Relaxed structures from a DFT study of the reaction BH3(g) → BH2* + H* (dissociative adsorption) at the two atoms of the upper terrace's last dimer (bare Si and bare Si) on clean Si(001)-2×1 with rebonded SB steps

They can include metastable forms and reference structures, such as a clean host or a free molecule. Learned potentials proposed many of the starting structures, and made any amorphous part.

A slab (BH67Si204), relaxed in r2SCAN+rVV10 with the first 128 atoms held:
272
Lattice="15.3748 0 0 0 30.7495 0 0 0 25" pbc="T T F"
H 1.922 0.789 6
H 5.766 0.789 6
H 9.609 0.789 6
H 13.453 0.789 6
H 1.922 3.055 6
H 5.766 3.055 6
H 9.609 3.055 6
H 13.453 3.055 6
H 1.922 4.633 6
H 5.766 4.633 6
H 9.609 4.633 6
H 13.453 4.633 6
H 1.922 6.899 6
H 5.766 6.899 6
H 9.609 6.899 6
H 13.453 6.899 6
H 1.922 8.476 6
H 5.766 8.476 6
H 9.609 8.476 6
H 13.453 8.476 6
H 1.922 10.742 6
H 5.766 10.742 6
H 9.609 10.742 6
H 13.453 10.742 6
H 1.922 12.32 6
H 5.766 12.32 6
H 9.609 12.32 6
H 13.453 12.32 6
H 1.922 14.586 6
H 5.766 14.586 6
H 9.609 14.586 6
H 13.453 14.586 6
H 1.922 16.164 6
H 5.766 16.164 6
H 9.609 16.164 6
H 13.453 16.164 6
H 1.922 18.43 6
H 5.766 18.43 6
H 9.609 18.43 6
H 13.453 18.43 6
H 1.922 20.007 6
H 5.766 20.007 6
H 9.609 20.007 6
H 13.453 20.007 6
H 1.922 22.273 6
H 5.766 22.273 6
H 9.609 22.273 6
H 13.453 22.273 6
H 1.922 23.851 6
H 5.766 23.851 6
H 9.609 23.851 6
H 13.453 23.851 6
H 1.922 26.117 6
H 5.766 26.117 6
H 9.609 26.117 6
H 13.453 26.117 6
H 1.922 27.695 6
H 5.766 27.695 6
H 9.609 27.695 6
H 13.453 27.695 6
H 1.922 29.961 6
H 5.766 29.961 6
H 9.609 29.961 6
H 13.453 29.961 6
Si 1.922 1.922 6.968
Si 5.766 1.922 6.968
Si 9.609 1.922 6.968
Si 13.453 1.922 6.968
Si 1.922 5.766 6.968
Si 5.766 5.766 6.968
Si 9.609 5.766 6.968
Si 13.453 5.766 6.968
Si 1.922 9.609 6.968
Si 5.766 9.609 6.968
Si 9.609 9.609 6.968
Si 13.453 9.609 6.968
Si 1.922 13.453 6.968
Si 5.766 13.453 6.968
Si 9.609 13.453 6.968
Si 13.453 13.453 6.968
Si 1.922 17.297 6.968
Si 5.766 17.297 6.968
Si 9.609 17.297 6.968
Si 13.453 17.297 6.968
Si 1.922 21.14 6.968
Si 5.766 21.14 6.968
Si 9.609 21.14 6.968
Si 13.453 21.14 6.968
Si 1.922 24.984 6.968
Si 5.766 24.984 6.968
Si 9.609 24.984 6.968
Si 13.453 24.984 6.968
Si 1.922 28.828 6.968
Si 5.766 28.828 6.968
Si 9.609 28.828 6.968
Si 13.453 28.828 6.968
Si 0 1.922 8.327
Si 3.844 1.922 8.327
Si 7.687 1.922 8.327
Si 11.531 1.922 8.327
Si 0 5.766 8.327
Si 3.844 5.766 8.327
Si 7.687 5.766 8.327
Si 11.531 5.766 8.327
Si 0 9.609 8.327
Si 3.844 9.609 8.327
Si 7.687 9.609 8.327
Si 11.531 9.609 8.327
Si 0 13.453 8.327
Si 3.844 13.453 8.327
Si 7.687 13.453 8.327
Si 11.531 13.453 8.327
Si 0 17.297 8.327
Si 3.844 17.297 8.327
Si 7.687 17.297 8.327
Si 11.531 17.297 8.327
Si 0 21.14 8.327
Si 3.844 21.14 8.327
Si 7.687 21.14 8.327
Si 11.531 21.14 8.327
Si 0 24.984 8.327
Si 3.844 24.984 8.327
Si 7.687 24.984 8.327
Si 11.531 24.984 8.327
Si 0 28.828 8.327
Si 3.844 28.828 8.327
Si 7.687 28.828 8.327
Si 11.531 28.828 8.327
Si -0.001 3.834 9.615
Si 7.686 3.834 9.615
Si 3.842 3.854 9.615
Si 11.53 3.854 9.615
Si 0.003 11.53 9.62
Si 3.886 11.514 9.621
Si 7.682 11.524 9.609
Si 11.571 11.513 9.622
Si 0.014 26.908 9.618
Si 3.891 26.923 9.618
Si 7.701 26.907 9.618
Si 11.579 26.923 9.618
Si 3.855 15.377 9.674
Si 7.662 15.375 9.675
Si 11.545 15.379 9.67
Si 15.343 15.376 9.672
Si 3.873 19.219 9.716
Si 7.656 19.218 9.711
Si 11.562 19.219 9.717
Si 15.343 19.218 9.711
Si 3.851 23.061 9.674
Si 7.651 23.063 9.671
Si 11.539 23.061 9.674
Si 15.34 23.063 9.671
Si 3.837 7.708 9.781
Si 7.686 7.704 9.795
Si 11.53 7.707 9.78
Si 15.369 7.706 9.798
Si 3.84 30.737 9.793
Si 7.685 30.724 9.783
Si 11.527 30.736 9.792
Si 15.372 30.724 9.783
Si 1.92 3.844 10.939
Si 5.764 3.842 10.938
Si 9.608 3.84 10.939
Si 13.451 3.844 10.939
Si 1.949 11.493 10.883
Si 9.616 11.461 10.866
Si 1.955 26.946 10.887
Si 9.644 26.943 10.887
Si 5.799 11.57 10.977
Si 13.482 11.569 10.982
Si 1.908 15.358 10.964
Si 9.607 15.352 10.967
Si 1.917 19.219 11.012
Si 9.605 19.213 11.012
Si 1.905 23.081 10.964
Si 9.591 23.077 10.963
Si 5.803 26.868 10.971
Si 13.491 26.868 10.971
Si 5.754 15.411 11.078
Si 13.438 15.413 11.079
Si 5.747 23.029 11.079
Si 13.435 23.028 11.079
Si 1.921 7.737 11.229
Si 5.755 7.744 11.224
Si 9.614 7.728 11.225
Si 13.441 7.756 11.234
Si 5.767 19.222 11.184
Si 13.456 19.218 11.187
Si 1.91 30.702 11.228
Si 5.767 30.688 11.226
Si 9.598 30.7 11.227
Si 13.455 30.688 11.225
Si 1.924 13.388 12.201
Si 9.625 13.355 12.152
Si 9.613 25.047 12.204
Si 1.924 25.051 12.203
Si 1.903 17.267 12.315
Si 9.601 17.264 12.318
Si 1.901 21.171 12.314
Si 9.587 21.168 12.313
Si 5.743 13.457 12.361
Si 13.403 13.458 12.358
Si 5.733 24.987 12.359
Si 13.422 24.986 12.357
Si 1.812 2.01 12.456
Si 5.865 2.002 12.454
Si 9.5 2.007 12.457
Si 13.553 2.002 12.453
Si 2.027 5.679 12.457
Si 5.655 5.682 12.455
Si 9.717 5.674 12.456
Si 13.342 5.687 12.455
Si 1.999 9.798 12.534
Si 9.716 9.779 12.529
Si 1.998 28.645 12.537
Si 9.687 28.643 12.538
Si 5.65 9.8 12.554
Si 13.33 9.815 12.573
Si 5.772 17.26 12.556
Si 13.46 17.257 12.566
Si 5.773 21.185 12.561
Si 13.464 21.184 12.558
Si 5.66 28.628 12.553
Si 13.348 28.628 12.553
Si 3.84 2.902 13.191
Si 11.528 2.9 13.192
Si 7.684 4.787 13.187
Si 15.37 4.788 13.187
Si 7.693 10.663 13.312
Si 15.359 10.701 13.346
Si 7.68 27.735 13.346
Si 15.367 27.734 13.349
Si 7.752 13.133 13.538
Si 3.804 12.938 13.61
Si 11.446 12.975 13.587
Si 0.028 13.159 13.562
Si 0.036 25.28 13.573
Si 7.724 25.281 13.571
Si 3.8 25.507 13.614
Si 11.49 25.507 13.613
Si 0.107 17.099 13.838
Si 3.743 17.125 13.803
Si 11.428 17.142 13.817
Si 7.796 17.152 13.827
Si 0.106 21.339 13.838
Si 3.741 21.316 13.8
Si 11.431 21.315 13.793
Si 7.792 21.36 13.836
Si 7.681 2.559 13.899
Si 15.368 2.56 13.9
Si 3.842 5.13 13.906
Si 11.531 5.127 13.906
Si 3.809 10.45 13.986
Si 11.494 10.465 14.019
Si 3.812 27.997 13.985
Si 11.5 27.998 13.986
Si 2.872 14.945 14.411
Si 2.868 23.496 14.407
Si 10.562 23.498 14.41
Si 2.912 19.221 14.548
Si 10.623 19.23 14.59
Si 10.701 14.99 14.67
Si 0.69 19.22 14.801
Si 8.399 19.248 14.795
Si 8.364 15.037 14.897
Si 0.648 15.016 15.02
Si 0.647 23.419 15.028
Si 8.338 23.429 15.033
H 10.853 15.027 16.279
B 9.483 15.022 16.604
H 9.474 13.99 17.209
H 9.469 16.068 17.188
